Relaxed surfaces of Ni14CuZn5N4 (P4/m)

Miller indices refer to the conventional cell with roughly a = 8.2 Å, c = 3.7 Å. A slab's termination, or an adsorbate's site, needn't be the most stable one. Unless it was free, the lattice is the bulk crystal's, which may come from another functional.

A (001) slab (2 Cu, 8 N, 28 Ni and 10 Zn atoms), relaxed in r2SCAN with the first 24 atoms held:
48
Lattice="8.2231 0 0 0 8.2231 0 0 0 19.717" pbc="T T F"
N 4.99 1.63 5.753
N 1.63 3.233 5.753
N 6.593 4.99 5.753
N 3.233 6.593 5.753
Ni 4.112 0 5.912
Ni 6.624 0.804 5.943
Ni 0.804 1.599 5.943
Ni 3.31 2.453 5.913
Ni 5.77 3.31 5.913
Ni 0 4.112 5.912
Ni 2.453 4.913 5.913
Ni 4.913 5.77 5.913
Ni 7.419 6.624 5.943
Ni 1.599 7.419 5.943
Cu 0 0 7.679
Zn 2.434 0.8 7.679
Ni 4.969 1.658 7.679
Zn 7.423 2.434 7.679
Ni 1.658 3.254 7.679
Zn 4.112 4.112 7.679
Ni 6.565 4.969 7.679
Zn 0.8 5.789 7.679
Ni 3.254 6.565 7.679
Zn 5.789 7.423 7.679
Ni 4.112 0 9.52
Ni 3.304 2.442 9.514
Ni 5.781 3.304 9.514
Ni 0 4.112 9.52
Ni 2.442 4.919 9.514
Ni 4.919 5.781 9.514
Ni 6.641 0.786 9.55
Ni 0.786 1.582 9.55
N 4.993 1.63 9.56
N 1.63 3.23 9.56
N 6.593 4.993 9.56
N 3.23 6.593 9.56
Ni 7.437 6.641 9.55
Ni 1.582 7.437 9.55
Cu 0 0 11.247
Zn 2.479 0.815 11.382
Ni 4.963 1.664 11.355
Zn 7.408 2.479 11.382
Ni 1.664 3.261 11.355
Zn 4.112 4.112 11.427
Ni 6.559 4.963 11.355
Zn 0.815 5.744 11.382
Ni 3.261 6.559 11.355
Zn 5.744 7.408 11.382

A (001) slab (2 Cu, 8 N, 28 Ni and 10 Zn atoms), relaxed in r2SCAN with the first 24 atoms held:
48
Lattice="8.2231 0 0 0 8.2231 0 0 0 19.717" pbc="T T F"
Zn 2.476 0.812 5.833
Zn 7.411 2.476 5.833
Zn 4.112 4.112 5.805
Zn 0.812 5.747 5.833
Zn 5.747 7.411 5.833
Ni 4.976 1.653 5.875
Ni 1.653 3.247 5.875
Ni 6.57 4.976 5.875
Ni 3.247 6.57 5.875
Cu 0 0 5.971
Ni 4.112 0 7.679
Ni 6.652 0.79 7.679
Ni 0.79 1.571 7.679
N 5 1.625 7.679
Ni 3.302 2.433 7.679
N 1.625 3.223 7.679
Ni 5.79 3.302 7.679
Ni 0 4.112 7.679
Ni 2.433 4.921 7.679
N 6.598 5 7.679
Ni 4.921 5.79 7.679
N 3.223 6.598 7.679
Ni 7.433 6.652 7.679
Ni 1.571 7.433 7.679
Cu 0 0 9.532
Zn 2.429 0.809 9.54
Ni 4.893 1.653 9.547
Zn 7.414 2.429 9.54
Ni 1.653 3.33 9.547
Zn 4.112 4.112 9.544
Ni 6.57 4.893 9.547
Zn 0.809 5.794 9.54
Ni 3.33 6.57 9.547
Zn 5.794 7.414 9.54
Ni 4.112 0 11.32
Ni 6.617 0.803 11.261
Ni 0.803 1.606 11.261
Ni 3.303 2.459 11.318
Ni 5.764 3.303 11.318
Ni 0 4.112 11.32
Ni 2.459 4.92 11.318
Ni 4.92 5.764 11.318
Ni 7.42 6.617 11.261
Ni 1.606 7.42 11.261
N 4.986 1.627 11.469
N 1.627 3.237 11.469
N 6.596 4.986 11.469
N 3.237 6.596 11.469

A (001) slab with N added as an adsorbate (2 Cu, 9 N, 28 Ni and 10 Zn atoms), relaxed in r2SCAN with the first 24 atoms held:
49
Lattice="8.2231 0 0 0 8.2231 0 0 0 19.717" pbc="T T F"
Zn 2.476 0.812 5.833
Zn 7.411 2.476 5.833
Zn 4.112 4.112 5.805
Zn 0.812 5.747 5.833
Zn 5.747 7.411 5.833
Ni 4.976 1.653 5.875
Ni 1.653 3.247 5.875
Ni 6.57 4.976 5.875
Ni 3.247 6.57 5.875
Cu 0 0 5.971
Ni 4.112 0 7.679
Ni 6.652 0.79 7.679
Ni 0.79 1.571 7.679
N 5 1.625 7.679
Ni 3.302 2.433 7.679
N 1.625 3.223 7.679
Ni 5.79 3.302 7.679
Ni 0 4.112 7.679
Ni 2.433 4.921 7.679
N 6.598 5 7.679
Ni 4.921 5.79 7.679
N 3.223 6.598 7.679
Ni 7.433 6.652 7.679
Ni 1.571 7.433 7.679
Cu 0 0 9.468
Zn 2.446 0.811 9.54
Ni 4.94 1.642 9.547
Zn 7.411 2.446 9.54
Ni 1.642 3.283 9.547
Zn 4.111 4.112 9.531
Ni 6.581 4.94 9.547
Zn 0.812 5.777 9.539
Ni 3.283 6.581 9.547
Zn 5.777 7.411 9.539
Ni 3.284 2.459 11.296
Ni 5.763 3.284 11.296
Ni 0.001 4.114 11.293
Ni 2.458 4.941 11.297
Ni 4.94 5.764 11.296
Ni 4.113 8.222 11.293
Ni 6.59 0.824 11.357
Ni 0.827 1.632 11.356
Ni 7.398 6.591 11.357
Ni 1.632 7.396 11.357
N 0 0 11.539
N 4.935 1.646 11.477
N 1.646 3.288 11.477
N 6.577 4.935 11.477
N 3.289 6.577 11.477

A (001) slab with O added as an adsorbate (2 Cu, 8 N, 28 Ni, 1 O and 10 Zn atoms), relaxed in r2SCAN with the first 24 atoms held:
49
Lattice="8.2231 0 0 0 8.2231 0 0 0 19.717" pbc="T T F"
Zn 2.476 0.812 5.833
Zn 7.411 2.476 5.833
Zn 4.112 4.112 5.805
Zn 0.812 5.747 5.833
Zn 5.747 7.411 5.833
Ni 4.976 1.653 5.875
Ni 1.653 3.247 5.875
Ni 6.57 4.976 5.875
Ni 3.247 6.57 5.875
Cu 0 0 5.971
Ni 4.112 0 7.679
Ni 6.652 0.79 7.679
Ni 0.79 1.571 7.679
N 5 1.625 7.679
Ni 3.302 2.433 7.679
N 1.625 3.223 7.679
Ni 5.79 3.302 7.679
Ni 0 4.112 7.679
Ni 2.433 4.921 7.679
N 6.598 5 7.679
Ni 4.921 5.79 7.679
N 3.223 6.598 7.679
Ni 7.433 6.652 7.679
Ni 1.571 7.433 7.679
Cu 0 0 9.446
Ni 4.93 1.629 9.544
Ni 1.63 3.293 9.544
Zn 4.112 4.112 9.539
Ni 6.594 4.93 9.544
Ni 3.293 6.594 9.544
Zn 2.424 0.803 9.551
Zn 7.42 2.424 9.551
Zn 0.803 5.799 9.551
Zn 5.799 7.42 9.551
Ni 4.111 0 11.299
Ni 3.285 2.441 11.292
Ni 5.782 3.285 11.292
Ni 0 4.112 11.299
Ni 2.44 4.938 11.292
Ni 4.938 5.783 11.292
Ni 6.596 0.839 11.378
Ni 0.84 1.627 11.378
Ni 7.384 6.595 11.378
Ni 1.628 7.384 11.378
N 4.953 1.643 11.458
N 1.643 3.27 11.458
N 6.58 4.953 11.458
N 3.27 6.58 11.458
O 0 0 11.908

A (001) slab with O added as an adsorbate (2 Cu, 8 N, 28 Ni, 1 O and 10 Zn atoms), relaxed in r2SCAN with the first 24 atoms held:
49
Lattice="8.2231 0 0 0 8.2231 0 0 0 19.717" pbc="T T F"
N 4.99 1.63 5.753
N 1.63 3.233 5.753
N 6.593 4.99 5.753
N 3.233 6.593 5.753
Ni 4.112 0 5.912
Ni 6.624 0.804 5.943
Ni 0.804 1.599 5.943
Ni 3.31 2.453 5.913
Ni 5.77 3.31 5.913
Ni 0 4.112 5.912
Ni 2.453 4.913 5.913
Ni 4.913 5.77 5.913
Ni 7.419 6.624 5.943
Ni 1.599 7.419 5.943
Cu 0 0 7.679
Zn 2.434 0.8 7.679
Ni 4.969 1.658 7.679
Zn 7.423 2.434 7.679
Ni 1.658 3.254 7.679
Zn 4.112 4.112 7.679
Ni 6.565 4.969 7.679
Zn 0.8 5.789 7.679
Ni 3.254 6.565 7.679
Zn 5.789 7.423 7.679
Ni 0 4.112 9.33
Ni 4.112 0 9.493
Ni 0.781 1.595 9.537
Ni 5.794 3.29 9.524
Ni 2.429 4.934 9.524
Ni 7.442 6.628 9.537
Ni 6.639 0.797 9.552
N 4.976 1.634 9.551
Ni 3.285 2.461 9.625
N 1.617 3.243 9.574
N 6.606 4.98 9.574
Ni 4.938 5.762 9.625
N 3.247 6.589 9.551
Ni 1.584 7.426 9.552
Cu 0 0 11.223
Zn 2.47 0.804 11.39
Ni 4.947 1.612 11.353
Zn 7.361 2.407 11.443
Ni 1.631 3.264 11.398
Zn 4.112 4.112 11.418
Ni 6.592 4.959 11.398
Zn 0.862 5.817 11.443
Ni 3.276 6.612 11.353
Zn 5.753 7.419 11.39
O 0 4.112 12.156

A (001) slab (2 Cu, 8 N, 28 Ni and 10 Zn atoms), relaxed in HSE06+D4 with the first 24 atoms held:
48
Lattice="8.2231 0 0 0 8.2231 0 0 0 19.717" pbc="T T F"
Zn 2.476 0.812 5.833
Zn 7.411 2.476 5.833
Zn 4.112 4.112 5.805
Zn 0.812 5.747 5.833
Zn 5.747 7.411 5.833
Ni 4.976 1.653 5.875
Ni 1.653 3.247 5.875
Ni 6.57 4.976 5.875
Ni 3.247 6.57 5.875
Cu 0 0 5.971
Ni 4.112 0 7.679
Ni 6.652 0.79 7.679
Ni 0.79 1.571 7.679
N 5 1.625 7.679
Ni 3.302 2.433 7.679
N 1.625 3.223 7.679
Ni 5.79 3.302 7.679
Ni 0 4.112 7.679
Ni 2.433 4.921 7.679
N 6.598 5 7.679
Ni 4.921 5.79 7.679
N 3.223 6.598 7.679
Ni 7.433 6.652 7.679
Ni 1.571 7.433 7.679
Cu 0 0 9.546
Zn 2.424 0.827 9.526
Ni 4.88 1.58 9.537
Zn 7.396 2.424 9.526
Ni 1.58 3.343 9.537
Zn 4.112 4.112 9.529
Ni 6.643 4.88 9.537
Zn 0.827 5.799 9.526
Ni 3.343 6.643 9.537
Zn 5.799 7.396 9.526
Ni 4.112 0 11.305
Ni 6.612 0.823 11.301
Ni 0.823 1.611 11.301
Ni 3.303 2.473 11.342
Ni 5.75 3.303 11.342
Ni 0 4.112 11.305
Ni 2.473 4.92 11.342
Ni 4.92 5.75 11.342
Ni 7.401 6.612 11.301
Ni 1.611 7.401 11.301
N 4.99 1.625 11.385
N 1.625 3.233 11.385
N 6.598 4.99 11.385
N 3.233 6.598 11.385

A (001) slab with O added as an adsorbate (2 Cu, 8 N, 28 Ni, 1 O and 10 Zn atoms), relaxed in HSE06+D4 with the first 24 atoms held:
49
Lattice="8.2231 0 0 0 8.2231 0 0 0 19.717" pbc="T T F"
Zn 2.476 0.812 5.833
Zn 7.411 2.476 5.833
Zn 4.112 4.112 5.805
Zn 0.812 5.747 5.833
Zn 5.747 7.411 5.833
Ni 4.976 1.653 5.875
Ni 1.653 3.247 5.875
Ni 6.57 4.976 5.875
Ni 3.247 6.57 5.875
Cu 0 0 5.971
Ni 4.112 0 7.679
Ni 6.652 0.79 7.679
Ni 0.79 1.571 7.679
N 5 1.625 7.679
Ni 3.302 2.433 7.679
N 1.625 3.223 7.679
Ni 5.79 3.302 7.679
Ni 0 4.112 7.679
Ni 2.433 4.921 7.679
N 6.598 5 7.679
Ni 4.921 5.79 7.679
N 3.223 6.598 7.679
Ni 7.433 6.652 7.679
Ni 1.571 7.433 7.679
Cu 0 0 9.483
Zn 2.423 0.832 9.533
Ni 4.927 1.592 9.527
Zn 7.391 2.423 9.533
Ni 1.592 3.297 9.527
Zn 4.112 4.112 9.525
Ni 6.631 4.927 9.527
Zn 0.832 5.8 9.533
Ni 3.297 6.631 9.527
Zn 5.8 7.391 9.533
Ni 4.111 0 11.255
Ni 3.284 2.474 11.331
Ni 5.749 3.284 11.331
Ni 0 4.112 11.255
Ni 2.473 4.94 11.331
Ni 4.94 5.75 11.331
Ni 6.553 0.84 11.438
N 4.945 1.639 11.377
Ni 0.84 1.67 11.438
N 1.639 3.278 11.377
N 6.584 4.945 11.377
N 3.278 6.584 11.378
Ni 7.383 6.553 11.438
Ni 1.671 7.383 11.438
O 0 0 11.692
